Relaxed surfaces of Li2ZnGeTe4 (I-42m)

Miller indices refer to the conventional cell with roughly a = 6.0 Å, c = 12.9 Å. A slab's termination, or an adsorbate's site, needn't be the most stable one. Unless it was free, the lattice is the bulk crystal's, which may come from another functional.

A (101) slab (6 Ge, 12 Li, 24 Te and 6 Zn atoms), relaxed in r2SCAN+rVV10:
48
Lattice="6.0168 0 0 0 14.1345 0 0 0 30.5933" pbc="T T F"
Te 1.757 12.442 7.749
Te 5.042 4.197 7.994
Li 2.458 5.038 8.304
Li 0.478 10.156 8.667
Te 1.249 7.474 8.825
Te 4.324 1.437 9.105
Zn 0.258 13.913 9.184
Ge 3.329 12.985 9.809
Ge 5.975 5.561 10.022
Te 4.477 10.659 10.393
Te 1.699 3.725 10.674
Li 2.827 8.486 10.847
Li 5.967 1.814 11.316
Te 1.401 13.55 11.667
Te 4.447 6.554 11.88
Zn 5.944 11.43 12.442
Zn 3.035 4.505 12.785
Te 1.533 9.454 13.126
Te 4.519 2.431 13.491
Li 2.737 0.391 13.946
Li 0.004 7.378 13.88
Te 4.394 12.359 14.402
Te 1.423 5.253 14.749
Ge 2.982 10.296 15.111
Ge 5.99 3.222 15.482
Te 4.431 8.265 15.844
Te 1.385 1.159 16.192
Li 5.746 13.127 16.648
Li 3.012 6.14 16.714
Te 1.51 11.087 17.102
Te 4.542 4.064 17.467
Zn 0.026 9.013 17.808
Zn 2.936 2.088 18.151
Te 1.439 6.964 18.713
Te 4.409 14.103 18.926
Li 2.958 11.704 19.277
Li 5.835 5.032 19.746
Te 4.707 9.793 19.919
Te 1.468 2.859 20.2
Ge 2.967 7.957 20.571
Ge 0.321 0.533 20.785
Zn 3.266 13.74 21.41
Te 1.316 12.081 21.488
Te 4.258 6.044 21.769
Li 3.486 3.362 21.926
Li 5.466 8.48 22.289
Te 2.033 9.321 22.599
Te 4.766 1.076 22.844

A (116) slab (6 Ge, 12 Li, 24 Te and 6 Zn atoms), relaxed in r2SCAN+rVV10 with the first 20 atoms held:
48
Lattice="8.509 0 0 0 14.2759 0 0 0 27.6007" pbc="T T F"
Te 2.088 3.56 12.33
Te 6.421 3.56 12.33
Te 0 10.705 12.43
Te 4.255 10.774 12.395
Li 2.127 6.199 12.847
Li 6.382 6.199 12.847
Zn 0 13.337 12.847
Ge 4.255 13.337 12.847
Te 2.166 14.032 14.236
Te 6.343 14.032 14.236
Te 4.255 6.901 14.335
Te 0 6.97 14.301
Li 2.127 2.395 14.753
Li 6.382 2.395 14.753
Ge 0 9.533 14.753
Zn 4.255 9.533 14.753
Te 2.088 10.229 16.141
Te 6.421 10.229 16.141
Te 0 3.097 16.241
Te 4.255 3.167 16.206
Te 4.253 3.581 8.529
Ge 4.257 6.317 8.525
Te 0 3.685 8.641
Li 2.166 1.823 9.184
Li 6.333 1.822 9.187
Zn 0.004 6.116 9.614
Te 2.249 7.196 10.222
Te 6.266 7.194 10.226
Te 4.238 0.131 10.486
Te 8.496 0.241 10.452
Zn 4.253 2.74 10.993
Ge 8.507 2.744 11.041
Li 6.376 9.742 11.097
Li 2.134 9.752 11.086
Li 5.945 12.921 16.58
Zn 0.011 5.676 16.71
Ge 4.234 5.758 16.675
Li 1.99 12.931 16.705
Li 0.745 8.417 17.626
Te 8.168 13.425 17.91
Te 6.341 6.621 18.003
Te 2.174 6.174 18.243
Ge 0.015 1.602 18.381
Zn 4.75 1.949 18.432
Te 3.714 13.817 18.764
Te 2.278 1.66 19.809
Li 6.419 4.804 19.854
Te 6.705 2.239 20.147

A (211) slab (4 Ge, 8 Li, 16 Te and 4 Zn atoms), relaxed in r2SCAN+rVV10 with the first 14 atoms held:
32
Lattice="7.6809 0 0 0.6111 11.4467 0 0 0 25.7345" pbc="T T F"
Zn 2.968 6.577 10.705
Te 4.032 1.714 11.008
Li 1.484 2.498 11.363
Te 3.061 9.05 11.695
Ge 0.611 9.865 12.022
Te 1.675 4.973 12.396
Li 6.808 5.786 12.68
Te 0.136 0.831 12.988
Zn 5.324 1.707 13.338
Te 6.999 8.291 13.641
Li 4.452 9.075 13.997
Te 5.417 4.18 14.328
Ge 2.968 4.996 14.655
Te 4.032 0.104 15.029
Te 3.77 4.164 7.403
Li 1.032 4.256 7.621
Te 2.466 6.551 8.08
Te 7.416 2.408 8.867
Li 7.588 7.042 9.249
Ge 5.248 3.492 9.559
Te 7.332 9.696 9.655
Li 4.815 10.571 10.138
Te 5.504 5.893 10.463
Li 1.346 0.813 15.372
Zn 1.066 8.635 15.556
Te 3.248 7.276 15.833
Te 1.617 3.524 16.338
Li 6.518 3.323 16.719
Zn 3.604 1.974 16.853
Te 0.966 10.558 17.211
Ge 5.989 10.765 17.474
Te 5.346 1.799 18.63

A (112) slab (6 Ge, 12 Li, 24 Te and 6 Zn atoms), relaxed in r2SCAN+rVV10 with the first 16 atoms held:
48
Lattice="11.463 0 0 1.1696 11.4031 0 0 0 22.2878" pbc="T T F"
Ge 5.147 0.648 10.672
Li 0.994 2.073 10.672
Zn 8.305 3.499 10.672
Li 4.152 4.924 10.672
Ge 11.463 6.349 10.672
Li 7.311 7.775 10.672
Zn 3.158 9.2 10.672
Li 10.469 10.626 10.672
Te 7.563 1.088 11.532
Te 10.779 3.99 11.532
Te 2.416 6.789 11.532
Te 5.632 9.692 11.532
Te 3.505 2.466 11.551
Te 6.635 5.349 11.616
Te 9.822 8.168 11.551
Te 1.488 11.05 11.616
Ge 9.811 1.791 6.675
Ge 4.719 7.415 6.689
Li 5.813 3.074 7.271
Li 12.071 8.846 7.274
Li 8.907 5.901 7.405
Li 2.487 0.093 7.541
Zn 1.698 4.446 7.791
Zn 7.955 10.193 7.785
Te 0.797 2.076 7.875
Te 4.176 5.042 7.916
Te 7.134 7.782 7.9
Te 10.426 10.799 7.89
Te 5.021 0.662 8.037
Te 8.261 3.475 8.055
Te 11.445 6.381 8.056
Te 3.087 8.996 8.117
Te 2.428 5.409 14.002
Zn 3.71 2.782 14.119
Li 5.526 10.476 14.127
Li 11.244 4.212 14.161
Ge 7.003 5.476 14.2
Zn 9.959 8.142 14.229
Ge 1.395 11.387 14.208
Li 7.341 1.323 14.274
Te 10.004 1.833 14.656
Li 3.031 7.987 14.753
Te 2.499 0.726 15.341
Te 9.331 5.796 15.254
Te 5.851 7.67 15.268
Te 7.885 9.561 15.278
Te 5.87 3.471 15.438
Te 12.151 9.172 15.376
